Relaxed surfaces of Ta2VO6 (P42/mnm)

Miller indices refer to the conventional cell with roughly a = 4.7 Å, c = 9.1 Å. A slab's termination, or an adsorbate's site, needn't be the most stable one. Unless it was free, the lattice is the bulk crystal's, which may come from another functional.

A (302) slab (96 O, 32 Ta and 16 V atoms), relaxed in r2SCAN+rVV10+U:
144
Lattice="4.764 0 0 0 29.0078 0 0 0 29.9346" pbc="T T F"
O 2.926 6.913 7.49
O 0.999 3.386 8.122
V 2.186 5.072 8.126
O 3.189 9.686 8.486
Ta 2.514 7.948 8.928
O 3.014 25.683 8.943
O 1.215 6.443 9.31
O 2.889 12.458 9.257
O 3.764 4.678 9.432
O 1.032 22.183 9.538
V 2.228 23.857 9.563
Ta 0.184 2.953 9.704
Ta 2.553 10.819 9.939
O 3.19 28.482 9.896
O 0.98 1.274 10.017
O 1.288 9.198 10.037
O 3.728 7.492 10.299
O 3.038 15.556 10.351
Ta 2.574 26.729 10.363
O 3.336 2.32 10.722
Ta 4.728 5.827 10.694
O 1.267 25.243 10.744
V 2.411 13.652 10.875
O 3.807 23.473 10.861
O 1.001 4.104 10.968
Ta 0.228 21.751 11.125
Ta 2.361 0.642 11.212
O 1.363 11.822 11.225
O 3.826 10.438 11.281
O 3.294 18.258 11.381
O 1.04 20.074 11.429
O 1.416 27.951 11.603
V 0.073 8.642 11.67
O 3.8 26.298 11.71
Ta 2.658 16.488 11.849
O 1.042 6.807 12.048
O 3.417 5.386 12.074
Ta 4.762 24.623 12.136
O 3.388 21.121 12.152
V 2.458 3.512 12.341
O 3.923 13.2 12.31
O 1.414 14.95 12.264
O 1.039 22.906 12.391
O 3.795 0.296 12.647
Ta 2.42 19.434 12.616
O 1.445 1.697 12.693
Ta 0.117 11.438 12.664
O 1.467 17.736 13.022
O 3.351 8.144 13.109
O 1.075 9.813 13.118
V 0.046 27.485 13.107
O 3.91 16.022 13.156
Ta 2.431 6.422 13.441
O 3.421 24.216 13.487
O 1.033 25.63 13.484
Ta 0.15 14.334 13.614
O 3.919 3.035 13.72
O 1.461 4.725 13.799
V 2.488 22.33 13.762
Ta 0.069 1.243 14.009
O 3.454 10.941 13.977
O 1.04 12.622 13.962
O 3.829 19.097 14.083
O 1.483 20.509 14.107
Ta 2.487 9.321 14.528
V 0.118 17.277 14.52
O 3.323 26.973 14.524
O 1.029 28.643 14.546
O 3.846 5.873 14.72
O 1.556 7.561 14.794
Ta 2.42 25.251 14.875
O 3.479 13.995 14.971
O 1.097 15.415 14.964
Ta 0.038 4.158 15.059
O 3.938 21.849 15.14
O 1.464 23.537 15.213
O 3.411 0.767 15.387
O 0.941 2.437 15.41
V 2.5 12.133 15.414
Ta 0.105 20.088 15.404
O 3.865 8.901 15.827
O 1.447 10.313 15.851
Ta 2.452 28.167 15.923
O 3.422 16.788 15.972
O 1.072 18.469 15.957
O 3.844 24.685 16.135
V 0.105 7.08 16.171
O 1.537 26.375 16.213
Ta 2.532 15.076 16.321
O 3.415 3.78 16.449
O 1.039 5.194 16.446
Ta 0.049 22.986 16.493
V 2.428 1.925 16.827
O 1.528 13.388 16.779
O 3.457 19.597 16.815
O 0.969 21.267 16.825
O 3.849 11.674 16.912
O 3.827 27.713 17.24
O 1.413 0.106 17.286
Ta 0.039 9.976 17.316
Ta 2.5 17.972 17.269
O 3.421 6.504 17.542
O 1.542 16.21 17.625
V 0.076 25.899 17.593
O 3.796 14.46 17.671
Ta 2.38 4.787 17.798
O 1.005 8.289 17.782
O 3.424 22.603 17.885
O 1.036 24.025 17.86
Ta 0.276 12.921 18.085
O 1.418 3.112 18.224
O 3.798 1.458 18.33
V 2.455 20.768 18.264
O 3.423 9.336 18.505
O 0.912 11.152 18.553
O 3.745 17.588 18.708
O 1.444 18.972 18.653
Ta 4.744 28.768 18.72
Ta 2.61 7.659 18.809
O 3.383 25.307 18.966
O 1.425 5.936 19.072
V 0.029 15.758 19.059
O 3.649 4.167 19.189
Ta 2.346 23.584 19.24
O 0.954 27.09 19.212
Ta 0.192 2.681 19.571
O 0.655 13.853 19.583
O 1.346 21.918 19.635
O 3.67 20.212 19.898
O 3.363 28.137 19.917
O 0.808 0.928 20.037
Ta 0.172 18.591 19.995
Ta 2.566 26.459 20.229
V 4.61 5.553 20.371
O 3.413 7.226 20.396
O 1.382 24.731 20.501
O 3.598 22.967 20.622
O 0.506 16.952 20.678
O 0.631 3.726 20.991
Ta 0.132 21.463 21.006
O 0.809 19.725 21.447
V 4.568 24.338 21.807
O 3.38 26.024 21.812
O 0.542 22.497 22.445

A (101) slab (72 O, 24 Ta and 12 V atoms), relaxed in r2SCAN+rVV10+U:
108
Lattice="9.528 0 0 0 10.3006 0 0 0 27.5716" pbc="T T F"
O 2.921 5.6 7.341
O 7.685 5.599 7.341
O 0.92 9.144 7.449
O 5.683 9.144 7.449
V 2.127 7.494 7.704
V 6.891 7.495 7.703
O 3.111 2.959 8.671
O 7.874 2.959 8.67
Ta 2.489 4.758 8.892
Ta 7.253 4.758 8.892
O 3.707 8.033 8.942
O 8.471 8.033 8.941
O 0.905 1.191 9.041
O 5.669 1.191 9.041
Ta 0.108 9.787 8.962
Ta 4.872 9.786 8.962
O 1.182 6.282 9.071
O 5.946 6.282 9.071
O 3.26 0.25 9.873
O 8.024 0.25 9.873
Ta 2.287 1.982 10.137
Ta 7.05 1.982 10.137
O 3.716 5.366 10.169
O 8.48 5.366 10.169
O 1.337 3.714 10.292
O 6.101 3.714 10.292
Ta 4.675 7.085 10.364
Ta 9.439 7.085 10.363
O 0.933 8.828 10.376
O 5.697 8.828 10.376
O 3.723 2.516 11.506
O 8.487 2.517 11.506
O 3.331 7.681 11.64
O 8.095 7.681 11.639
V 2.391 9.589 11.649
V 7.155 9.589 11.648
V 4.729 4.384 11.713
V 9.494 4.385 11.713
O 1.376 1.137 11.75
O 6.141 1.137 11.751
O 0.947 6.276 11.838
O 5.711 6.276 11.838
O 3.847 10.256 12.942
O 8.611 10.256 12.942
Ta 4.762 1.769 12.988
Ta 9.525 1.769 12.988
O 3.243 5.09 13.042
O 8.007 5.09 13.042
Ta 2.341 6.845 13.158
Ta 7.105 6.845 13.157
O 0.953 3.437 13.298
O 5.717 3.438 13.297
O 1.382 8.59 13.255
O 6.146 8.59 13.254
O 3.335 2.43 14.282
O 8.098 2.429 14.283
O 3.765 7.577 14.325
O 8.528 7.577 14.325
Ta 4.723 9.322 14.422
Ta 9.487 9.322 14.423
O 0.862 0.776 14.539
O 5.626 0.776 14.539
Ta 2.379 4.098 14.593
Ta 7.143 4.098 14.592
O 1.464 5.912 14.638
O 6.228 5.912 14.638
O 3.328 9.892 15.74
O 8.092 9.892 15.74
O 3.758 4.728 15.831
O 8.522 4.728 15.831
V 2.349 1.483 15.867
V 7.112 1.482 15.868
V 0.008 6.578 15.933
V 4.772 6.578 15.932
O 0.95 8.485 15.939
O 5.713 8.485 15.94
O 1.34 3.35 16.075
O 6.104 3.35 16.075
O 3.315 7.337 17.206
O 8.078 7.338 17.206
Ta 2.295 9.08 17.215
Ta 7.058 9.08 17.216
O 3.719 2.151 17.29
O 8.483 2.151 17.289
O 1.336 0.499 17.411
O 6.1 0.5 17.413
Ta 4.668 3.883 17.444
Ta 9.432 3.883 17.444
O 0.876 5.616 17.708
O 5.64 5.617 17.708
O 3.287 4.676 18.54
O 8.051 4.676 18.54
O 3.567 9.881 18.507
O 8.331 9.882 18.507
Ta 2.487 6.379 18.62
Ta 7.251 6.379 18.62
O 1.323 8.137 18.637
O 6.087 8.138 18.638
Ta 0.109 1.105 18.687
Ta 4.872 1.106 18.688
O 0.728 2.906 18.91
O 5.492 2.906 18.91
V 4.507 8.669 19.878
V 9.272 8.669 19.878
O 3.295 7.023 20.134
O 8.059 7.024 20.134
O 0.541 0.263 20.238
O 5.304 0.263 20.239

A (102) slab (48 O, 16 Ta and 8 V atoms), relaxed in r2SCAN+rVV10+U with the first 28 atoms held:
72
Lattice="4.764 0 0 0 13.1981 0 0 0 28.3845" pbc="T T F"
O 0.975 4.502 11.72
O 3.357 10.79 12.018
V 0 6.32 12.206
O 1.407 1.849 12.395
Ta 2.382 3.53 12.739
O 3.788 8.137 12.693
O 0.894 12.273 12.825
O 3.276 5.246 13.236
Ta 0 0.79 13.322
O 1.407 9.381 13.368
O 3.788 2.471 13.666
V 2.382 11.199 13.855
O 0.975 6.729 14.043
O 3.357 13.017 14.341
Ta 0 8.41 14.387
O 1.488 3.954 14.474
O 3.87 10.125 14.884
O 0.975 1.063 15.016
Ta 2.382 5.67 14.971
O 3.357 7.351 15.315
V 0 2.88 15.503
O 1.407 11.608 15.691
Ta 2.382 0.091 16.035
O 3.788 4.698 15.99
O 0.894 8.834 16.122
O 3.276 1.807 16.532
Ta 0 10.549 16.619
O 1.407 5.942 16.665
O 1.182 0.454 7.403
O 1.501 10.862 7.912
Ta 0.113 1.865 8.138
O 4.034 3.634 8.305
O 1.171 7.994 8.4
Ta 2.206 12.404 8.506
O 3.38 0.908 8.671
V 0.149 9.675 8.911
O 1.458 5.306 9.105
O 3.837 11.566 9.356
Ta 2.176 6.987 9.53
O 1.122 2.579 9.586
Ta 0.005 4.307 9.936
O 3.319 8.677 9.997
O 1.415 12.86 10.144
O 3.849 5.987 10.238
V 2.479 1.469 10.595
O 0.995 10.179 10.753
O 3.418 3.292 11.071
Ta 4.73 11.818 11.106
O 1.428 7.415 11.206
O 3.881 0.338 11.582
Ta 2.438 9.122 11.67
O 3.776 12.182 16.969
V 2.291 7.724 17.159
O 1.014 3.206 17.33
Ta 0.1 4.787 17.613
O 3.322 9.492 17.588
O 1.504 0.436 17.808
O 3.778 6.652 18.12
O 0.899 10.707 18.366
Ta 2.506 2.03 18.495
O 3.431 3.899 18.596
V 4.684 12.572 18.801
O 1.327 8.132 19.168
Ta 2.501 9.867 19.227
O 3.832 1.075 19.251
O 0.974 5.459 19.321
Ta 4.503 7.112 19.745
O 3.213 11.428 19.774
O 1.777 2.791 20.081
V 2.414 4.555 20.127
O 3.637 8.693 20.319
O 3.6 5.87 20.87

A (212) slab (72 O, 24 Ta and 12 V atoms, net moment 2 μB), relaxed in r2SCAN+rVV10+U with the first 42 atoms held:
108
Lattice="10.3006 0 0 2.2033 10.4222 0 0 0 26.8914" pbc="T T F"
O 2.259 5.646 11.311
V 2.947 9.176 11.434
O 1.432 2.284 11.556
Ta 10.775 6.432 11.745
O 4.825 10.117 11.719
O 6.582 2.826 11.796
O 7.772 0.089 11.893
Ta 8.366 3.675 12.087
O 10.069 4.653 12.289
O 9.073 7.238 12.335
V 5.894 0.932 12.399
O 4.918 5.047 12.463
O 3.923 7.632 12.509
Ta 5.625 8.61 12.711
O 4.016 1.774 12.905
O 7.409 9.459 13.002
O 9.166 2.168 13.079
Ta 3.216 5.853 13.053
O 2.259 10.002 13.242
V 0.744 3.109 13.364
O 1.432 6.639 13.486
O 2.622 4.05 13.649
Ta 8.572 0.365 13.676
O 6.582 7.181 13.727
O 7.772 4.444 13.824
Ta 8.366 8.031 14.018
O 10.069 9.008 14.219
O 6.87 1.171 14.265
V 5.894 5.287 14.33
O 1.719 1.565 14.44
O 4.918 9.402 14.394
Ta 3.422 2.543 14.641
O 4.016 6.13 14.835
O 5.206 3.392 14.932
O 9.166 6.524 15.01
Ta 3.216 10.208 14.983
O 10.356 3.935 15.173
V 11.044 7.464 15.295
O 9.529 0.572 15.417
Ta 8.572 4.721 15.607
O 2.622 8.405 15.58
O 4.379 1.114 15.657
O 4.307 7.653 7.439
O 8.874 4.259 7.822
O 9.867 1.624 8.06
O 1.926 6.17 8.335
Ta 2.646 7.875 8.304
O 6.394 9.3 8.332
Ta 10.303 5.141 8.413
O 11.48 9.075 8.416
V 8.061 2.551 8.586
O 7.189 6.71 8.648
O 7.253 0.574 8.923
O 1.228 3.772 8.965
Ta 5.613 7.484 9
O 6.313 3.376 9.114
Ta 7.782 10.078 9.257
O 2.256 1.228 9.404
Ta 0.476 1.981 9.566
V 2.953 4.811 9.57
O 4.824 5.752 9.633
O 3.616 8.22 9.807
O 9.904 6.184 9.941
O 8.845 8.772 10.018
Ta 10.686 9.809 10.107
O 9.139 2.88 10.378
O 10.11 0.294 10.456
O 3.911 3.256 10.544
V 8.055 6.937 10.527
O 4.896 0.686 10.592
Ta 5.676 4.18 10.608
O 6.214 7.946 10.847
O 11.363 8.237 11.045
Ta 3.071 1.56 11.148
O 7.418 5.094 11.101
O 7.787 8.799 15.762
Ta 6.096 2.028 16.065
O 6.835 5.464 16.22
V 5.918 9.627 16.227
O 7.865 2.96 16.253
O 1.74 5.961 16.334
O 2.68 3.266 16.385
Ta 3.466 6.978 16.666
O 1.873 0.071 16.791
O 6.975 0.517 16.933
Ta 1.051 4.32 16.991
O 5.214 7.748 16.992
O 10.385 8.286 17.066
V 8.815 1.354 17.187
O 9.526 4.997 17.391
O 10.582 2.389 17.573
O 5.314 2.769 17.621
O 4.359 5.442 17.724
Ta 8.389 9.248 17.666
Ta 6.226 6.145 17.844
O 6.787 9.966 18.048
V 3.639 3.433 18.161
O 7.749 7.397 18.174
O 2.666 7.777 18.187
Ta 1.273 1.002 18.284
O 1.944 4.382 18.59
Ta 11.199 8.477 18.716
O 12.266 10.369 18.839
O 2.706 1.847 19.046
V 8.939 6.028 19.084
O 6.983 5.187 19.179
O 9.574 9.492 19.167
O 10.639 7 19.618

A (112) slab (96 O, 32 Ta and 16 V atoms), relaxed in r2SCAN+rVV10+U:
144
Lattice="13.1981 0 0 6.3197 11.5867 0 0 0 27.1633" pbc="T T F"
O 7.427 4.409 7.316
O 17.186 10.202 7.316
O 0.817 0.483 7.669
O 10.576 6.277 7.669
O 11.272 1.185 7.825
O 9.878 3.534 7.824
O 7.833 6.979 7.825
O 6.439 9.327 7.824
Ta 8.923 5.297 7.903
Ta 18.682 11.09 7.903
Ta 9.866 1.939 8.747
Ta 6.427 7.733 8.747
O 4.981 2.955 9.155
O 14.74 8.749 9.155
V 1.706 1.012 9.28
V 6.8 4.037 9.285
V 11.465 6.806 9.28
V 16.559 9.83 9.285
O 9.142 0.076 9.414
O 7.884 2.196 9.413
O 5.703 5.869 9.414
O 4.445 7.989 9.413
O 8.58 5.092 9.758
O 18.338 10.885 9.758
O 10.735 2.455 10.301
O 7.296 8.249 10.301
O 13.307 1.709 10.402
O 11.311 5.07 10.402
O 9.868 7.503 10.402
O 7.872 10.863 10.402
Ta 7.671 0.636 10.572
O 14.057 4.427 10.634
Ta 4.232 6.43 10.572
O 10.618 10.221 10.634
Ta 12.52 3.515 10.741
Ta 9.081 9.308 10.741
Ta 4.712 2.796 10.901
Ta 14.47 8.59 10.901
O 5.827 1.107 11.077
O 2.99 1.775 11.06
O 3.762 4.586 11.076
O 15.586 6.9 11.077
O 12.749 7.569 11.06
O 13.521 10.379 11.076
Ta 9.651 5.73 11.346
Ta 19.41 11.523 11.346
O 6.393 3.795 11.413
O 16.151 9.588 11.413
O 8.544 1.154 12.126
O 5.104 6.947 12.126
O 11.357 0.373 12.215
O 9.204 3.999 12.215
V 15.222 5.119 12.215
O 7.917 6.166 12.215
O 5.764 9.792 12.215
V 11.782 10.912 12.215
V 10.33 2.216 12.33
V 6.891 8.009 12.33
O 12.15 3.295 12.532
O 8.71 9.089 12.532
O 0.973 0.577 12.808
O 10.732 6.37 12.808
Ta 7.377 4.379 12.945
Ta 17.136 10.173 12.945
Ta 2.742 1.629 12.989
Ta 12.501 7.422 12.989
O 4.339 2.577 13.187
O 14.802 3.256 13.227
O 13.386 5.644 13.227
O 14.098 8.37 13.187
O 11.363 9.049 13.227
O 9.946 11.437 13.227
O 7.246 2.687 13.934
O 5.83 5.075 13.935
O 17.005 8.48 13.934
O 15.589 10.869 13.935
O 16.293 5.754 13.975
O 12.854 11.548 13.975
Ta 8.132 0.91 14.172
Ta 13.255 3.952 14.218
Ta 4.692 6.703 14.172
Ta 9.815 9.746 14.218
O 9.9 1.959 14.357
O 6.461 7.753 14.357
O 8.482 5.034 14.631
O 18.241 10.828 14.631
V 0.542 0.323 14.835
V 10.301 6.116 14.835
O 12.715 2.166 14.948
V 5.411 3.213 14.948
O 11.428 4.332 14.949
O 9.276 7.959 14.948
V 15.17 9.006 14.948
O 7.989 10.126 14.949
O 2.33 1.383 15.035
O 12.089 7.177 15.035
O 14.239 4.536 15.749
O 10.8 10.329 15.749
Ta 10.982 2.601 15.818
Ta 7.543 8.394 15.818
O 7.883 0.762 16.101
O 5.046 1.43 16.084
O 3.672 3.745 16.084
O 4.444 6.556 16.101
O 14.804 7.223 16.084
O 13.431 9.539 16.084
Ta 15.921 5.534 16.26
Ta 12.482 11.327 16.259
Ta 8.113 4.816 16.423
Ta 17.872 10.609 16.423
O 6.576 3.902 16.529
O 16.334 9.696 16.529
Ta 3.202 1.901 16.589
Ta 12.961 7.694 16.589
O 10.764 0.828 16.761
O 9.322 3.26 16.761
O 7.324 6.621 16.761
O 5.883 9.054 16.761
O 0.137 0.082 16.865
O 9.896 5.875 16.865
O 12.053 3.237 17.408
O 8.614 9.03 17.408
O 2.991 0.341 17.748
O 1.732 2.461 17.749
O 12.75 6.135 17.748
O 11.491 8.255 17.749
V 9.162 1.522 17.879
V 13.835 4.295 17.876
V 5.722 7.315 17.879
V 10.396 10.088 17.876
O 15.655 5.375 18.007
O 12.216 11.168 18.007
Ta 1.008 0.599 18.418
Ta 10.767 6.392 18.418
O 12.803 1.353 19.343
Ta 11.711 3.034 19.262
O 10.759 4.798 19.342
O 9.363 7.146 19.343
Ta 8.272 8.828 19.262
O 7.319 10.591 19.342
O 10.059 2.053 19.486
O 6.62 7.847 19.486
O 13.211 3.924 19.84
O 9.771 9.717 19.84

A (111) slab (96 O, 32 Ta and 16 V atoms), relaxed in r2SCAN+rVV10+U:
144
Lattice="10.3006 0 0 4.4066 12.7337 0 0 0 27.542" pbc="T T F"
O 9.678 0.271 6.827
O 11.613 6.058 7.018
O 4.391 2.082 7.89
O 6.718 8.332 7.867
O 4.277 7.24 8.099
O 10.833 10.525 8.07
O 5.561 10.824 8.143
Ta 2.641 6.208 8.182
Ta 4.752 12.591 8.188
O 1.992 0.85 8.305
O 8.682 4.341 8.278
O 3.431 4.507 8.324
V 10.377 5.354 8.713
Ta 5.056 8.984 8.674
O 7.227 1.105 8.79
Ta 2.762 2.614 8.769
O 9.449 7.228 8.804
V 7.416 11.677 9.03
V 5.233 5.396 9.099
Ta 5.606 1.587 9.343
O 11.384 3.48 9.256
O 3.365 9.559 9.34
Ta 7.864 7.969 9.366
O 8.4 9.891 9.419
O 9.242 12.497 9.439
O 6.108 3.581 9.477
O 7.049 6.144 9.612
Ta 10.221 10.736 9.667
O 12.076 6.419 9.83
O 9.889 0.115 9.885
Ta 7.862 4.314 9.881
O 3.596 2.302 10.334
O 5.894 8.681 10.263
V 8.097 0.763 10.649
O 8.847 2.734 10.638
O 11.066 9.089 10.552
O 11.886 11.49 10.584
O 9.635 5.153 10.653
V 10.317 7.17 10.731
O 6.654 11.944 10.924
O 4.453 5.584 10.99
Ta 12.77 9.843 11.105
O 6.195 1.438 11.272
Ta 10.56 3.463 11.273
O 8.444 7.838 11.305
O 1.086 1.729 11.556
O 3.283 8.064 11.597
O 1.979 4.363 11.687
O 4.206 10.712 11.656
Ta 2.725 6.199 11.837
Ta 4.846 12.548 11.784
O 7.174 4.619 11.926
O 9.361 11.015 11.867
V 5.154 8.901 12.19
V 2.934 2.55 12.262
O 9.081 0.446 12.512
O 11.31 6.809 12.524
Ta 7.743 11.584 12.537
O 3.928 0.748 12.723
Ta 5.561 5.211 12.672
O 6.143 7.111 12.704
O 7.017 9.734 12.734
O 4.817 3.36 12.753
O 12.217 10.015 13.031
Ta 5.658 1.604 13.133
O 9.989 3.669 13.098
Ta 7.863 7.999 13.15
O 5.871 12.27 13.344
O 3.672 5.886 13.416
V 10.314 10.692 13.73
O 7.405 2.336 13.789
V 8.095 4.33 13.813
O 8.791 6.32 13.756
O 9.617 8.702 13.786
O 11.004 12.687 13.753
O 4.437 9.137 14.127
O 2.238 2.753 14.199
Ta 8.344 0.685 14.41
Ta 10.544 7.025 14.393
O 8.421 11.355 14.445
O 6.193 5.008 14.511
O 10.074 1.542 14.819
O 11.392 5.289 14.809
O 12.266 7.912 14.84
O 13.592 11.663 14.789
Ta 12.847 9.811 14.87
O 4.921 1.843 15.031
Ta 10.666 3.44 15.006
O 7.099 8.214 15.019
V 5.173 12.474 15.28
V 2.953 6.122 15.352
O 11.235 10.404 15.617
O 9.048 4.009 15.676
Ta 5.382 8.825 15.706
Ta 3.262 2.477 15.759
O 3.903 4.311 15.887
O 4.825 6.96 15.944
O 6.13 10.661 15.853
O 2.615 0.56 15.986
O 9.965 7.184 16.238
O 7.807 0.852 16.27
Ta 7.849 11.561 16.269
Ta 5.639 5.181 16.437
O 1.456 3.079 16.619
O 3.657 9.44 16.554
V 8.091 7.852 16.812
V 5.905 1.526 16.894
O 8.773 9.869 16.889
O 9.562 12.288 16.905
O 6.522 3.533 16.958
O 7.344 5.932 16.991
O 4.512 12.721 17.209
O 2.214 6.341 17.279
O 4.112 2.174 17.657
O 6.333 8.606 17.711
Ta 10.545 10.708 17.662
Ta 8.187 4.286 17.875
O 11.358 8.878 17.928
O 9.168 2.526 18.102
O 10.008 5.131 18.125
O 12.298 11.443 18.066
Ta 8.397 0.702 18.2
O 4.743 5.464 18.202
Ta 10.545 7.053 18.177
O 7.023 11.54 18.287
V 13.171 9.629 18.443
V 10.992 3.345 18.512
O 8.96 7.794 18.739
O 6.776 1.187 18.753
V 8.033 9.668 18.83
Ta 5.346 12.409 18.773
Ta 3.053 6.038 18.868
O 1.71 1.439 19.237
O 4.673 10.516 19.217
O 9.727 10.68 19.266
Ta 3.357 2.432 19.355
O 2.547 4.198 19.4
O 3.833 7.781 19.444
Ta 5.466 8.817 19.359
O 7.575 4.496 19.473
O 9.611 0.208 19.653
O 11.691 6.692 19.676
O 6.789 8.968 20.528
O 4.325 2.017 20.716

A (214) slab (96 O, 32 Ta and 16 V atoms, net moment 2 μB), relaxed in r2SCAN+rVV10+U with the first 51 atoms held:
144
Lattice="10.6526 0 0 -4.261 12.4913 0 0 0 27.6433" pbc="T T F"
O -2.567 8.105 11.626
Ta 1.065 8.318 11.761
Ta 4.261 6.513 11.988
O 4.697 8.438 11.982
O 6.526 10.629 11.972
O 1.887 2.323 12.123
O 3.861 4.564 12.165
V 7.457 4.656 12.264
O 0.4 4.748 12.362
O 2.374 6.988 12.405
O 10.216 0.874 12.546
Ta 0 2.799 12.54
O 4.126 11.174 12.556
Ta 3.196 0.994 12.767
O 6.828 1.206 12.902
O 8.766 3.182 13.043
O -0.243 7.583 13.043
V 2.131 11.628 13.043
O 1.694 9.559 13.184
Ta 5.326 9.771 13.319
Ta -2.131 7.966 13.546
O -1.694 9.891 13.54
O 0.135 12.082 13.529
O 6.148 3.777 13.681
O 8.122 6.017 13.723
V 1.065 6.109 13.822
O 4.661 6.201 13.92
O 6.635 8.442 13.963
O 1.996 0.137 14.114
O 3.825 2.328 14.103
Ta 4.261 4.252 14.097
Ta 7.457 2.447 14.325
O 0.436 2.66 14.46
V 0 0.59 14.6
O 2.374 4.635 14.601
O 4.018 9.037 14.6
O 5.955 11.012 14.741
Ta -1.065 11.225 14.876
O 8.657 1.044 15.087
Ta 2.131 9.42 15.104
O 2.567 11.345 15.097
O -0.243 5.23 15.238
O 1.731 7.471 15.281
V 5.326 7.563 15.379
O -1.731 7.655 15.478
O 0.243 9.895 15.52
O 6.257 1.59 15.672
O 8.086 3.781 15.661
Ta 8.522 5.706 15.655
Ta 1.065 3.901 15.882
O 4.697 4.113 16.017
O 6.232 10.223 7.274
O 2.047 6.302 7.641
O 9.148 0.254 7.795
O 3.977 9.059 7.935
Ta 4.241 10.878 8.054
O 0.474 9.141 8.217
V 0.154 7.151 8.32
O 8.098 2.938 8.375
Ta 7.235 9.24 8.449
O 2.419 11.263 8.368
O -0.446 5.184 8.539
O -2.153 7.754 8.641
O 4.488 4.102 8.681
Ta 3.091 5.434 8.813
O 6.838 5.47 8.918
V 9.352 1.621 9.004
Ta 6.478 3.541 9.036
O -0.443 11.744 8.964
O 5.834 1.693 9.176
O 2.535 1.789 9.284
Ta 0.951 10.429 9.375
O -2.679 10.516 9.519
Ta 2.215 0.059 9.597
O 6.154 8.263 9.591
O 0.204 0.304 9.888
O 1.909 4.521 9.918
O 4.77 10.712 9.851
O 3.806 6.673 10.017
V 4.166 8.716 9.961
Ta 7.501 6.75 10.155
Ta -0.075 4.983 10.293
O 0.493 6.902 10.394
O 2.225 9.168 10.42
O 8.274 0.835 10.515
O -0.44 3.017 10.556
V 3.228 3.127 10.672
Ta 6.321 1.157 10.935
O 6.756 3.336 10.857
O 8.764 5.518 10.899
O -0.16 9.658 10.964
O 1.649 11.842 10.992
Ta 5.37 12.056 11.257
O 6.146 6.145 11.444
O -1.721 12.195 11.405
O 4.487 1.697 11.512
V -2.109 10.123 11.508
O -2.357 10.51 16.131
O 3.854 0.025 16.242
V 4.237 2.093 16.168
O 6.66 6.086 16.197
Ta 7.406 0.155 16.403
O 0.461 0.367 16.653
O 2.277 2.551 16.689
O 4.04 6.699 16.729
Ta 6.445 11.052 16.658
O 6.019 8.904 16.835
V -1.073 9.103 16.978
O 2.586 9.178 17.062
O 4.519 11.392 17.116
O -0.112 3.043 17.217
O 1.633 5.311 17.242
Ta 2.246 7.214 17.326
Ta 5.271 5.393 17.49
O -1.641 5.563 17.627
V 8.6 3.542 17.696
O 0.25 7.71 17.731
O 8.055 1.53 17.765
O 1.92 11.988 17.811
Ta -0.116 12.183 18.06
O 6.633 4.098 18.246
O 4.693 1.709 18.254
Ta 1.15 1.802 18.27
O -0.379 10.438 18.389
O 7.016 10.595 18.476
Ta 6.392 8.577 18.638
V 3.364 10.512 18.611
O 2.488 0.425 18.652
O 5.872 6.783 18.74
O 4.178 4.481 18.818
Ta -0.902 6.777 18.836
O -2.32 8.126 18.984
O 2.613 7.058 19.091
Ta 5.504 2.965 19.318
V 2.065 5.051 19.295
O -0.253 0.878 19.375
O 1.656 3.075 19.42
Ta 8.461 1.441 19.586
O 5.016 9.406 19.582
O 9.006 3.179 19.707
V 5.825 11.362 19.851
O 0.146 5.91 19.991
O 4 11.985 20.033
O 6.669 1.916 20.346
